Relaxed structures from a DFT study of interstitial N at the (101) twin boundary in C54 TiSi2

They can include metastable forms and reference structures, such as a clean host or a free molecule. Learned potentials proposed many of the starting structures, and made any amorphous part.

A periodic cell (1 N, 112 Si and 56 Ti atoms), relaxed in r2SCAN with the first 20 atoms held:
169
Lattice="8.228 4.885 0 -8.228 4.885 0 0 0 28.9399" pbc="T T T"
Si 2.457 2.661 0
Ti -3.067 2.868 0
Si -0.41 2.869 0
Si -6.571 5.103 0
Si 1.657 5.103 0
Si -3.704 5.312 0
Ti -1.047 5.31 0
Si 4.524 5.312 0
Ti 7.181 5.31 0
Si 2.457 7.546 0
Ti -3.067 7.753 0
Si -0.41 7.754 0
Ti 1.037 1.695 1.979
Ti -5.151 4.137 1.979
Ti 3.077 4.137 1.979
Ti 1.037 6.58 1.979
Ti 1.037 1.695 26.961
Ti -5.151 4.137 26.961
Ti 3.077 4.137 26.961
Ti 1.037 6.58 26.961
Si 0.29 4.134 2.035
Si -4.406 6.577 2.035
Si 3.821 6.577 2.035
Si 0.29 9.019 2.035
Si -1.763 1.703 2.063
Si -2.355 4.145 2.064
Si 5.873 4.145 2.064
Si -1.762 6.588 2.063
Si -0.312 0.536 4.12
Si -3.812 2.978 4.123
Ti -1.033 2.975 4.121
Si 1.757 2.952 4.09
Si 4.415 2.979 4.123
Si -5.881 5.393 4.09
Ti -3.092 5.418 4.12
Si -0.313 5.421 4.119
Si 2.347 5.394 4.09
Ti 5.137 5.418 4.121
Si 1.757 7.836 4.09
Ti -1.033 7.862 4.121
Si -2.371 1.811 6.191
Si 0.305 1.796 6.181
Si -4.44 4.241 6.184
Ti 1.015 4.24 6.165
Si 3.79 4.244 6.184
Si -1.765 4.252 6.184
Si 6.465 4.254 6.192
Ti -5.15 6.683 6.166
Si -2.37 6.697 6.188
Si 0.302 6.683 6.185
Ti 3.075 6.683 6.172
Ti 1.017 9.122 6.165
Si -0.327 3.067 8.242
Si 2.34 3.073 8.245
Si -6.487 5.51 8.249
Si -3.809 5.52 8.244
Ti -1.033 0.63 8.274
Ti -3.101 3.074 8.267
Ti 5.125 3.081 8.262
Ti -1.034 5.511 8.259
Si 1.732 5.515 8.255
Si 4.411 5.52 8.258
Si -0.322 7.958 8.254
Si 2.352 7.955 8.255
Si -1.774 1.921 10.346
Ti 1.003 1.894 10.323
Si 0.263 4.323 10.316
Ti -5.153 4.35 10.331
Si -2.347 4.352 10.328
Ti 3.059 4.355 10.324
Si 5.851 4.37 10.341
Si -4.461 6.803 10.281
Si -1.791 6.799 10.294
Si 3.788 6.79 10.325
Si 0.293 9.218 10.327
Ti 0.99 6.774 10.366
Ti -3.167 5.644 12.334
Si -0.301 0.721 12.44
Si -3.813 3.187 12.415
Si 1.756 3.174 12.383
Si 4.334 3.227 12.384
Si -5.92 5.615 12.402
Si 2.413 5.642 12.425
Ti -1.073 8.021 12.424
Si 1.764 8.05 12.428
Ti -1.029 3.139 12.48
Si -0.138 5.565 12.473
Ti 5.165 5.631 12.461
N -1.618 6.285 13.473
Si -1.697 4.725 14.412
Si 0.408 2.024 14.472
Ti 3.083 2.041 14.459
Si -2.412 2.171 14.47
Ti -7.174 4.463 14.486
Si -4.425 4.504 14.47
Ti 1.08 4.469 14.477
Si 3.745 4.477 14.477
Si 6.608 4.624 14.487
Ti 3.155 6.934 14.483
Si 0.583 6.925 14.623
Si -2.597 7.278 14.594
Ti -1.018 3.217 16.438
Si -0.275 0.768 16.523
Si -3.789 3.208 16.526
Si 1.758 3.204 16.549
Si 2.377 5.649 16.538
Ti 5.172 5.638 16.482
Si -5.851 5.65 16.549
Ti -3.066 5.659 16.528
Si -0.315 5.656 16.538
Ti -1.013 8.101 16.533
Si 4.371 3.213 16.621
Si 1.82 8.102 16.57
Ti 1.041 1.926 18.616
Si -1.737 1.955 18.575
Ti -5.122 4.366 18.621
Si -2.342 4.389 18.601
Si 0.327 4.368 18.611
Ti 3.092 4.37 18.62
Si 5.892 4.394 18.602
Si -4.417 6.802 18.648
Si -1.741 6.829 18.615
Ti 1.049 6.808 18.616
Si 3.836 6.805 18.619
Si 0.32 9.25 18.619
Ti -1.014 0.659 20.665
Ti -3.07 3.096 20.667
Si -0.299 3.095 20.681
Si 2.37 3.085 20.695
Ti 5.152 3.099 20.677
Si -6.462 5.525 20.692
Si -3.784 5.536 20.697
Ti -1.011 5.538 20.673
Si 1.763 5.528 20.693
Si 4.436 5.541 20.688
Si -0.293 7.983 20.687
Si 2.377 7.969 20.692
Si -2.352 1.827 22.748
Si 6.485 4.27 22.747
Si 0.32 1.812 22.753
Si -4.418 4.252 22.757
Si -1.744 4.268 22.75
Ti 1.035 4.253 22.775
Si 3.812 4.254 22.756
Ti -5.132 6.694 22.776
Si -2.351 6.711 22.752
Si 0.321 6.698 22.756
Ti 3.096 6.694 22.777
Ti 1.037 9.138 22.775
Si -0.3 0.544 24.818
Si -3.802 2.987 24.82
Ti -1.023 2.984 24.818
Si 4.425 2.988 24.82
Ti -3.08 5.427 24.818
Si -0.301 5.429 24.819
Ti 5.149 5.428 24.817
Ti -1.023 7.87 24.819
Si 1.767 2.959 24.852
Si -5.871 5.402 24.851
Si 2.357 5.402 24.852
Si 1.766 7.844 24.852
Si -1.757 1.707 26.875
Si -2.353 4.149 26.876
Si 0.292 4.136 26.906
Si 5.875 4.149 26.876
Si -4.403 6.578 26.905
Si -1.758 6.592 26.876
Si 3.825 6.578 26.905
Si 0.292 9.021 26.905

A slab (1 N, 112 Si and 56 Ti atoms), relaxed in r2SCAN with the first 20 atoms held:
169
Lattice="8.228 4.885 0 -8.228 4.885 0 0 0 39.89" pbc="T T F"
Ti 1.039 1.684 16.907
Ti -5.15 4.126 16.907
Ti 3.078 4.126 16.907
Ti 1.039 6.569 16.907
Si 2.454 2.659 18.899
Ti -3.07 2.854 18.903
Si -0.406 2.855 18.904
Si -6.565 5.101 18.899
Si 1.663 5.101 18.899
Si -3.705 5.297 18.904
Ti -1.041 5.296 18.903
Si 4.523 5.297 18.904
Ti 7.187 5.296 18.903
Si 2.454 7.544 18.899
Ti -3.07 7.739 18.903
Si -0.406 7.74 18.904
Ti 1.041 1.681 20.889
Ti -5.151 4.123 20.889
Ti 3.077 4.123 20.889
Ti 1.041 6.566 20.889
Si -0.523 0.817 6.38
Si 1.501 3.41 6.443
Si 2.581 5.584 6.354
Si -5.486 6.172 6.447
Ti -1.059 3.215 6.499
Si 4.596 3.204 6.519
Ti -2.971 5.638 6.506
Ti 5.174 5.624 6.485
Si -0.329 5.653 6.492
Ti -1.064 8.089 6.527
Si -3.639 3.206 6.569
Si -6.897 4.148 6.588
Ti 1.052 6.831 8.394
Si -1.767 1.894 8.542
Ti 1.044 1.876 8.468
Ti 3.085 4.312 8.506
Ti -5.122 4.38 8.47
Si 0.308 4.362 8.55
Si 3.772 6.784 8.482
Si -2.315 4.337 8.57
Si 5.869 4.348 8.562
Si -4.343 6.787 8.594
Si -1.733 6.779 8.57
Si 0.202 9.219 8.693
Ti -1.032 0.623 10.63
Ti -3.078 3.064 10.622
Si -0.292 3.061 10.629
Si 2.36 3.088 10.616
Ti 5.15 3.07 10.636
Si -6.463 5.537 10.612
Ti -1.026 5.502 10.64
Si 4.397 5.518 10.614
Si 1.743 5.552 10.574
Si 2.378 7.987 10.586
Si -3.8 5.503 10.651
Si -0.296 7.929 10.683
Si -2.37 1.799 12.701
Si 0.314 1.794 12.703
Si -4.425 4.234 12.7
Si -1.746 4.234 12.705
Ti 1.032 4.241 12.692
Si 3.809 4.241 12.693
Si 6.476 4.241 12.707
Ti -5.138 6.68 12.704
Si -2.36 6.679 12.706
Si 0.325 6.675 12.72
Ti 3.083 6.682 12.694
Ti 1.037 9.12 12.7
Si -0.304 0.521 14.767
Si 1.76 2.947 14.787
Si -3.807 2.964 14.767
Ti -1.029 2.96 14.774
Si 4.418 2.966 14.766
Si -5.871 5.389 14.791
Ti -3.083 5.405 14.773
Si -0.304 5.403 14.772
Si 2.358 5.389 14.787
Ti 5.146 5.405 14.773
Ti -1.028 7.846 14.774
Si 1.764 7.833 14.793
Si -1.756 1.69 16.837
Si -2.354 4.132 16.836
Si 5.874 4.133 16.836
Si -1.758 6.576 16.837
Si 0.294 4.122 16.864
Si -4.403 6.566 16.862
Si 3.825 6.565 16.863
Si 0.293 9.008 16.862
Si 0.292 4.122 20.944
Si -4.401 6.564 20.943
Si 3.826 6.563 20.943
Si 0.291 9.007 20.943
Si -1.756 1.69 20.973
Si -2.354 4.132 20.972
Si 5.874 4.133 20.973
Si -1.756 6.575 20.972
Si -0.303 0.526 23.039
Si 1.762 2.94 23.006
Si -3.804 2.966 23.037
Ti -1.03 2.965 23.038
Si 4.422 2.967 23.037
Si -5.872 5.382 23.003
Ti -3.081 5.406 23.037
Si -0.304 5.409 23.038
Si 2.357 5.382 23.004
Ti 5.148 5.408 23.039
Si 1.761 7.824 23.004
Ti -1.027 7.85 23.036
Si -2.362 1.803 25.119
Si 0.308 1.79 25.11
Si -4.427 4.227 25.101
Si -1.747 4.246 25.116
Ti 1.031 4.231 25.089
Si 3.807 4.231 25.108
Si 6.482 4.247 25.113
Ti -5.142 6.672 25.084
Si -2.356 6.69 25.108
Si 0.313 6.674 25.108
Ti 3.084 6.67 25.086
Ti 1.031 9.114 25.085
Ti -1.025 0.632 27.201
Ti -3.084 3.072 27.206
Si -0.31 3.074 27.197
Si 2.359 3.068 27.168
Ti 5.152 3.071 27.193
Si -6.474 5.506 27.169
Si -3.786 5.508 27.151
Ti -1.028 5.515 27.201
Si 1.741 5.507 27.177
Si 4.424 5.511 27.184
Si 2.369 7.94 27.172
Si -0.305 7.955 27.183
Ti -5.136 4.331 29.235
Si -4.417 6.76 29.179
Si 0.316 9.212 29.244
Si -1.755 1.927 29.288
Ti 1.038 1.896 29.259
Si 0.287 4.342 29.278
Ti 3.068 4.343 29.269
Si -2.369 4.371 29.296
Si 5.873 4.369 29.271
Si -1.733 6.821 29.28
Ti 1.044 6.773 29.276
Si 3.821 6.774 29.268
Si 4.303 3.161 31.169
Si -0.306 0.736 31.296
Si 1.728 3.19 31.344
Si -5.857 5.641 31.273
Si 1.809 8.073 31.307
Si -3.807 3.183 31.353
Ti -1.057 3.154 31.43
Si -0.34 5.6 31.413
Si 2.365 5.643 31.397
Ti 5.154 5.564 31.421
Ti -3.053 5.686 31.401
Ti -1.03 8.073 31.402
Si 0.449 2.019 33.341
Si 0.464 6.913 33.311
Si -2.851 7.801 33.276
Ti 1.051 4.442 33.429
Ti -7.064 4.459 33.419
Ti -5.187 6.649 33.432
Si -3.717 4.426 33.478
Si 3.567 4.522 33.515
Si 6.83 4.856 33.468
Ti 3.061 7.118 33.464
Si -2.631 2.029 33.56
Si -1.389 4.024 33.914
N -5.298 4.534 34.169

A slab (1 N, 112 Si and 56 Ti atoms), relaxed in r2SCAN with the first 20 atoms held:
169
Lattice="8.228 4.885 0 -8.228 4.885 0 0 0 39.89" pbc="T T F"
Ti 1.039 1.684 16.907
Ti -5.15 4.126 16.907
Ti 3.078 4.126 16.907
Ti 1.039 6.569 16.907
Si 2.454 2.659 18.899
Ti -3.07 2.854 18.903
Si -0.406 2.855 18.904
Si -6.565 5.101 18.899
Si 1.663 5.101 18.899
Si -3.705 5.297 18.904
Ti -1.041 5.296 18.903
Si 4.523 5.297 18.904
Ti 7.187 5.296 18.903
Si 2.454 7.544 18.899
Ti -3.07 7.739 18.903
Si -0.406 7.74 18.904
Ti 1.041 1.681 20.889
Ti -5.151 4.123 20.889
Ti 3.077 4.123 20.889
Ti 1.041 6.566 20.889
Si -0.453 0.74 6.516
Si -3.658 3.182 6.517
Ti -1.071 3.176 6.511
Si 4.57 3.182 6.517
Si 1.464 3.667 6.514
Ti -3.04 5.618 6.51
Si -0.453 5.625 6.516
Ti 5.188 5.618 6.51
Si -5.576 6.104 6.512
Si 2.652 6.104 6.512
Ti -1.071 8.061 6.511
Si 1.464 8.551 6.513
Ti 1.028 1.921 8.455
Ti -5.138 4.364 8.456
Ti 3.09 4.364 8.456
Ti 1.027 6.806 8.455
Si -1.77 1.891 8.566
Si -2.341 4.333 8.566
Si 5.887 4.333 8.566
Si 0.264 4.358 8.598
Si -4.376 6.801 8.597
Si -1.77 6.776 8.566
Si 3.852 6.801 8.597
Si 0.264 9.243 8.598
Ti -1.031 0.62 10.634
Ti -3.08 3.063 10.634
Si -0.291 3.058 10.649
Si 2.366 3.104 10.594
Ti 5.148 3.063 10.634
Si -6.478 5.547 10.594
Si -3.82 5.501 10.648
Ti -1.031 5.505 10.634
Si 1.75 5.547 10.594
Si 4.408 5.501 10.648
Si -0.291 7.943 10.649
Si 2.366 7.989 10.594
Si -2.364 1.796 12.706
Si 0.316 1.794 12.707
Si -4.427 4.236 12.707
Si -1.747 4.238 12.706
Ti 1.032 4.239 12.696
Si 3.801 4.236 12.707
Si 6.48 4.238 12.706
Ti -5.143 6.682 12.696
Si -2.364 6.681 12.706
Si 0.316 6.679 12.707
Ti 3.085 6.682 12.696
Ti 1.032 9.125 12.696
Si -0.303 0.521 14.769
Si 1.76 2.947 14.789
Si -3.808 2.963 14.769
Ti -1.028 2.961 14.774
Si 4.42 2.963 14.769
Si -5.871 5.39 14.789
Ti -3.083 5.404 14.774
Si -0.303 5.406 14.769
Si 2.357 5.39 14.789
Ti 5.145 5.404 14.774
Ti -1.028 7.846 14.774
Si 1.76 7.832 14.789
Si -1.757 1.69 16.837
Si -2.354 4.133 16.837
Si 5.874 4.133 16.837
Si -1.757 6.576 16.837
Si 0.293 4.123 16.863
Si -4.404 6.565 16.863
Si 3.824 6.565 16.863
Si 0.293 9.008 16.863
Si 0.291 4.122 20.943
Si -4.401 6.564 20.944
Si 3.827 6.563 20.943
Si 0.291 9.007 20.944
Si -1.756 1.69 20.973
Si -2.353 4.132 20.972
Si 5.873 4.133 20.973
Si -1.757 6.575 20.973
Si -0.304 0.525 23.037
Si 1.761 2.939 23.003
Si -3.806 2.966 23.037
Ti -1.03 2.965 23.039
Si 4.423 2.967 23.038
Si -5.872 5.382 23.003
Ti -3.081 5.407 23.038
Si -0.305 5.41 23.037
Si 2.356 5.382 23.003
Ti 5.148 5.408 23.039
Si 1.761 7.823 23.003
Ti -1.029 7.851 23.039
Si -2.363 1.808 25.119
Si 0.309 1.788 25.109
Si -4.423 4.227 25.105
Si -1.748 4.249 25.117
Ti 1.031 4.228 25.082
Si 3.805 4.23 25.107
Si 6.479 4.249 25.116
Ti -5.141 6.67 25.085
Si -2.36 6.692 25.113
Si 0.313 6.672 25.107
Ti 3.086 6.67 25.085
Ti 1.032 9.111 25.084
Ti -1.028 0.634 27.206
Ti -3.08 3.077 27.214
Si -0.308 3.075 27.181
Si 2.358 3.056 27.166
Ti 5.148 3.072 27.205
Si -6.477 5.495 27.167
Si -3.787 5.509 27.165
Ti -1.033 5.517 27.21
Si 1.748 5.501 27.168
Si 4.424 5.515 27.181
Si 2.37 7.939 27.171
Si -0.312 7.955 27.177
Ti 1.037 1.894 29.238
Ti 3.079 4.329 29.246
Si -4.416 6.752 29.203
Ti 1.039 6.772 29.246
Si 0.311 9.213 29.232
Si -1.747 1.937 29.297
Ti -5.147 4.321 29.253
Si 0.283 4.337 29.262
Si -2.373 4.391 29.323
Si 5.877 4.375 29.292
Si -1.732 6.818 29.311
Si 3.829 6.768 29.266
Si 4.314 3.181 31.195
Si -0.251 0.724 31.287
Si 1.775 3.16 31.317
Si -5.87 5.596 31.324
Si -0.282 5.649 31.324
Si 2.354 5.612 31.322
Si 1.76 8.043 31.311
Si -3.804 3.191 31.358
Ti -1.016 3.161 31.419
Ti 5.169 5.612 31.442
Ti -1.014 8.097 31.422
Ti -3.087 5.674 31.496
Si 0.536 1.973 33.321
Si -2.781 7.885 33.299
Ti 3.077 2.016 33.365
Ti -7.133 4.395 33.371
Ti 0.992 4.44 33.396
Si -4.51 4.459 33.383
Si 3.552 4.526 33.447
Si -1.703 4.557 33.432
Ti 2.965 6.911 33.391
Si -2.663 2.247 33.535
Si 6.842 5.017 33.474
Si 0.216 6.842 33.53
N -0.488 5.409 34.345

A slab (112 Si and 56 Ti atoms), relaxed in r2SCAN with the first 20 atoms held:
168
Lattice="8.228 4.885 0 -8.228 4.885 0 0 0 39.89" pbc="T T F"
Ti 1.039 1.684 16.907
Ti -5.15 4.126 16.907
Ti 3.078 4.126 16.907
Ti 1.039 6.569 16.907
Si 2.454 2.659 18.899
Ti -3.07 2.854 18.903
Si -0.406 2.855 18.904
Si -6.565 5.101 18.899
Si 1.663 5.101 18.899
Si -3.705 5.297 18.904
Ti -1.041 5.296 18.903
Si 4.523 5.297 18.904
Ti 7.187 5.296 18.903
Si 2.454 7.544 18.899
Ti -3.07 7.739 18.903
Si -0.406 7.74 18.904
Ti 1.041 1.681 20.889
Ti -5.151 4.123 20.889
Ti 3.077 4.123 20.889
Ti 1.041 6.566 20.889
Si -5.648 5.579 6.353
Si -0.522 5.7 6.379
Si 2.74 6.166 6.446
Si 1.5 8.291 6.443
Si -0.331 0.766 6.491
Si -3.633 3.203 6.521
Ti -1.064 3.203 6.528
Ti -3.054 5.622 6.485
Ti 5.255 5.637 6.506
Ti -1.06 8.099 6.5
Si 4.589 3.204 6.57
Si 1.331 4.145 6.588
Ti 1.052 1.944 8.394
Ti -5.144 4.31 8.507
Ti 3.105 4.377 8.47
Si -4.457 6.782 8.483
Si -1.767 6.778 8.542
Ti 1.044 6.759 8.469
Si 0.307 9.245 8.55
Si -1.735 1.892 8.57
Si -2.36 4.347 8.563
Si 5.911 4.336 8.57
Si 3.883 6.785 8.593
Si 0.201 4.333 8.692
Ti -1.027 0.615 10.64
Ti -3.079 3.069 10.637
Si 2.377 3.101 10.587
Ti 5.149 3.063 10.622
Si -3.831 5.517 10.615
Ti -1.032 5.507 10.629
Si 1.764 5.535 10.613
Si -6.486 5.55 10.574
Si -0.292 7.945 10.629
Si 2.359 7.972 10.616
Si -0.297 3.042 10.684
Si 4.427 5.501 10.651
Si -2.36 1.793 12.706
Si 0.325 1.788 12.72
Si -4.42 4.24 12.692
Si -1.752 4.24 12.707
Ti 1.037 4.234 12.7
Si 3.802 4.233 12.7
Si 6.482 4.233 12.705
Ti -5.145 6.681 12.694
Si -2.37 6.683 12.701
Si 0.313 6.678 12.703
Ti 3.089 6.679 12.704
Ti 1.032 9.125 12.692
Si -0.305 0.517 14.772
Si 1.764 2.947 14.793
Si -3.81 2.966 14.766
Ti -1.028 2.96 14.774
Si 4.421 2.963 14.767
Si -5.87 5.388 14.787
Ti -3.082 5.404 14.773
Si -0.304 5.406 14.767
Si 2.357 5.388 14.791
Ti 5.145 5.404 14.773
Ti -1.029 7.844 14.774
Si 1.76 7.832 14.787
Si -1.758 1.69 16.837
Si -2.354 4.133 16.836
Si 5.874 4.132 16.836
Si -1.756 6.575 16.837
Si 0.293 4.123 16.862
Si -4.403 6.565 16.863
Si 3.825 6.566 16.863
Si 0.293 9.007 16.864
Si 0.291 4.122 20.943
Si -4.402 6.564 20.943
Si 3.826 6.563 20.943
Si 0.291 9.007 20.944
Si -1.756 1.69 20.973
Si -2.354 4.132 20.973
Si 5.874 4.133 20.973
Si -1.757 6.575 20.973
Si -0.304 0.526 23.038
Si 1.761 2.94 23.004
Si -3.805 2.967 23.036
Ti -1.03 2.966 23.039
Si 4.423 2.967 23.039
Si -5.872 5.382 23.003
Ti -3.081 5.407 23.038
Si -0.305 5.41 23.037
Si 2.357 5.382 23.003
Ti 5.148 5.409 23.039
Si 1.761 7.824 23.004
Ti -1.029 7.85 23.038
Si -2.363 1.806 25.119
Si 0.308 1.79 25.109
Si -4.424 4.227 25.103
Si -1.747 4.248 25.118
Ti 1.031 4.229 25.085
Si 3.804 4.23 25.108
Si 6.479 4.247 25.114
Ti -5.142 6.67 25.084
Si -2.358 6.691 25.113
Si 0.312 6.673 25.108
Ti 3.085 6.669 25.084
Ti 1.03 9.114 25.085
Ti -1.025 0.632 27.2
Ti -3.084 3.078 27.211
Si -0.307 3.076 27.191
Si 2.361 3.06 27.167
Ti 5.149 3.072 27.203
Si -6.476 5.498 27.169
Si -3.79 5.51 27.162
Ti -1.031 5.519 27.21
Si 1.742 5.503 27.174
Si 4.426 5.513 27.18
Si 2.367 7.938 27.169
Si -0.311 7.954 27.182
Ti 1.035 1.897 29.244
Ti -5.144 4.327 29.24
Si -4.413 6.755 29.203
Si 0.312 9.214 29.236
Si -1.756 1.923 29.279
Si 0.281 4.344 29.272
Ti 3.078 4.334 29.25
Si -2.374 4.387 29.321
Si 5.875 4.371 29.283
Si -1.736 6.822 29.308
Ti 1.035 6.775 29.258
Si 3.82 6.772 29.258
Si 4.313 3.166 31.192
Si -0.231 0.734 31.291
Si -3.81 3.193 31.336
Si 1.752 3.175 31.322
Si -5.85 5.606 31.314
Si 2.345 5.607 31.341
Si 1.795 8.049 31.314
Ti -1.032 3.143 31.386
Si -0.343 5.615 31.403
Ti 5.156 5.595 31.425
Ti -1.011 8.097 31.423
Ti -3.064 5.663 31.499
Si 0.474 6.919 33.319
Si -2.787 7.866 33.298
Si 0.48 2.034 33.371
Ti 3.048 2.032 33.359
Si -2.618 2.246 33.447
Ti -7.09 4.467 33.378
Si -4.452 4.481 33.394
Ti 1.058 4.452 33.401
Si 6.853 5.009 33.439
Ti 3.051 6.929 33.387
Si -1.534 4.42 33.533
Si 3.587 4.53 33.506

A slab (1 N, 112 Si and 56 Ti atoms), relaxed in r2SCAN with the first 20 atoms held:
169
Lattice="8.228 4.885 0 -8.228 4.885 0 0 0 39.89" pbc="T T F"
Ti 1.039 1.684 16.907
Ti -5.15 4.126 16.907
Ti 3.078 4.126 16.907
Ti 1.039 6.569 16.907
Si 2.454 2.659 18.899
Ti -3.07 2.854 18.903
Si -0.406 2.855 18.904
Si -6.565 5.101 18.899
Si 1.663 5.101 18.899
Si -3.705 5.297 18.904
Ti -1.041 5.296 18.903
Si 4.523 5.297 18.904
Ti 7.187 5.296 18.903
Si 2.454 7.544 18.899
Ti -3.07 7.739 18.903
Si -0.406 7.74 18.904
Ti 1.041 1.681 20.889
Ti -5.151 4.123 20.889
Ti 3.077 4.123 20.889
Ti 1.041 6.566 20.889
Si -5.65 5.588 6.358
Si -0.525 5.704 6.38
Si 2.74 6.172 6.446
Si 1.5 8.296 6.444
Si -0.332 0.77 6.493
Si -3.634 3.206 6.52
Ti -1.065 3.206 6.527
Ti -3.056 5.625 6.485
Ti 5.255 5.64 6.506
Ti -1.061 8.103 6.499
Si 4.588 3.208 6.57
Si 1.329 4.151 6.588
Ti 1.051 1.947 8.395
Ti -5.145 4.313 8.507
Ti 3.104 4.381 8.471
Si -4.457 6.785 8.483
Si -1.767 6.781 8.542
Ti 1.043 6.763 8.468
Si -1.735 1.896 8.57
Si 5.911 4.339 8.57
Si -2.361 4.35 8.563
Si 3.882 6.788 8.594
Si 0.306 9.249 8.55
Si 0.201 4.336 8.694
Ti -1.028 0.618 10.64
Ti -3.08 3.071 10.637
Si 2.377 3.103 10.587
Ti 5.149 3.065 10.623
Si -3.832 5.519 10.615
Ti -1.033 5.51 10.63
Si 1.763 5.538 10.612
Si -6.487 5.553 10.574
Si -0.293 7.947 10.629
Si 2.359 7.975 10.617
Si -0.297 3.044 10.684
Si 4.426 5.504 10.651
Si -2.361 1.795 12.706
Si 0.324 1.79 12.72
Si -4.42 4.242 12.693
Si -1.752 4.242 12.707
Ti 1.036 4.236 12.7
Si 3.802 4.235 12.7
Si 6.481 4.235 12.705
Ti -5.146 6.683 12.694
Si -2.371 6.685 12.701
Si 0.313 6.68 12.703
Ti 3.089 6.681 12.704
Ti 1.031 9.127 12.693
Si -0.305 0.519 14.772
Si 1.763 2.948 14.793
Si -3.811 2.967 14.766
Ti -1.029 2.962 14.774
Si 4.42 2.964 14.767
Si -5.87 5.389 14.788
Ti -3.082 5.406 14.773
Si -0.304 5.407 14.767
Si 2.357 5.389 14.791
Ti 5.145 5.405 14.773
Ti -1.03 7.845 14.774
Si 1.759 7.833 14.787
Si -1.757 1.691 16.837
Si -2.355 4.133 16.836
Si 5.874 4.132 16.836
Si -1.757 6.575 16.837
Si 0.293 4.123 16.862
Si -4.403 6.565 16.863
Si 3.825 6.566 16.862
Si 0.293 9.008 16.864
Si 0.291 4.121 20.944
Si -4.402 6.564 20.943
Si 3.826 6.564 20.943
Si 0.291 9.006 20.944
Si -1.756 1.69 20.973
Si -2.355 4.133 20.973
Si 5.874 4.132 20.972
Si -1.756 6.575 20.973
Si -0.305 0.525 23.038
Si 1.76 2.939 23.004
Si -3.805 2.967 23.039
Ti -1.03 2.966 23.038
Si 4.423 2.966 23.036
Si -5.871 5.382 23.004
Ti -3.08 5.408 23.04
Si -0.304 5.41 23.038
Si 2.357 5.382 23.003
Ti 5.147 5.407 23.037
Si 1.761 7.825 23.003
Ti -1.03 7.85 23.038
Si -2.358 1.808 25.111
Si 0.311 1.789 25.109
Si -4.421 4.231 25.107
Si -1.746 4.247 25.116
Ti 1.032 4.228 25.087
Si 3.804 4.227 25.103
Si 6.479 4.249 25.116
Ti -5.143 6.669 25.086
Si -2.363 6.692 25.119
Si 0.31 6.674 25.107
Ti 3.086 6.67 25.085
Ti 1.032 9.116 25.084
Ti -1.034 0.631 27.208
Ti -3.08 3.073 27.202
Si -0.307 3.069 27.186
Si 2.374 3.057 27.175
Ti 5.148 3.077 27.214
Si -6.479 5.506 27.17
Si -3.807 5.516 27.186
Ti -1.024 5.517 27.203
Si 1.752 5.498 27.17
Si 4.439 5.51 27.163
Si 2.358 7.945 27.165
Si -0.313 7.959 27.176
Ti -5.154 4.337 29.249
Si 0.313 4.332 29.248
Ti 1.029 6.783 29.24
Si 3.796 6.762 29.193
Si 0.285 9.22 29.248
Si -1.739 1.935 29.294
Ti 1.047 1.89 29.257
Ti 3.089 4.325 29.256
Si -2.349 4.372 29.289
Si 5.856 4.387 29.32
Si -4.389 6.776 29.281
Si -1.748 6.815 29.283
Si -3.925 3.165 31.19
Si -0.284 0.751 31.317
Si 1.801 3.159 31.324
Si -0.279 5.628 31.331
Si 2.358 5.604 31.316
Si 1.728 8.051 31.318
Ti -1.01 3.191 31.407
Si 4.45 3.182 31.394
Si -5.865 5.603 31.355
Ti -3.053 5.585 31.439
Ti -1.036 8.063 31.396
Ti 5.161 5.665 31.512
Si 0.454 1.989 33.338
Si -2.829 2.895 33.314
Ti 3.094 2.045 33.406
Ti -7.188 4.428 33.39
Ti 1.1 4.445 33.372
Si 3.721 4.487 33.418
Si 6.763 4.906 33.417
Si 0.407 6.868 33.4
Ti 2.988 6.923 33.368
Si -4.661 4.526 33.529
Si -1.394 4.786 33.502
Si -2.571 6.901 33.63
N -1.063 7.992 33.649
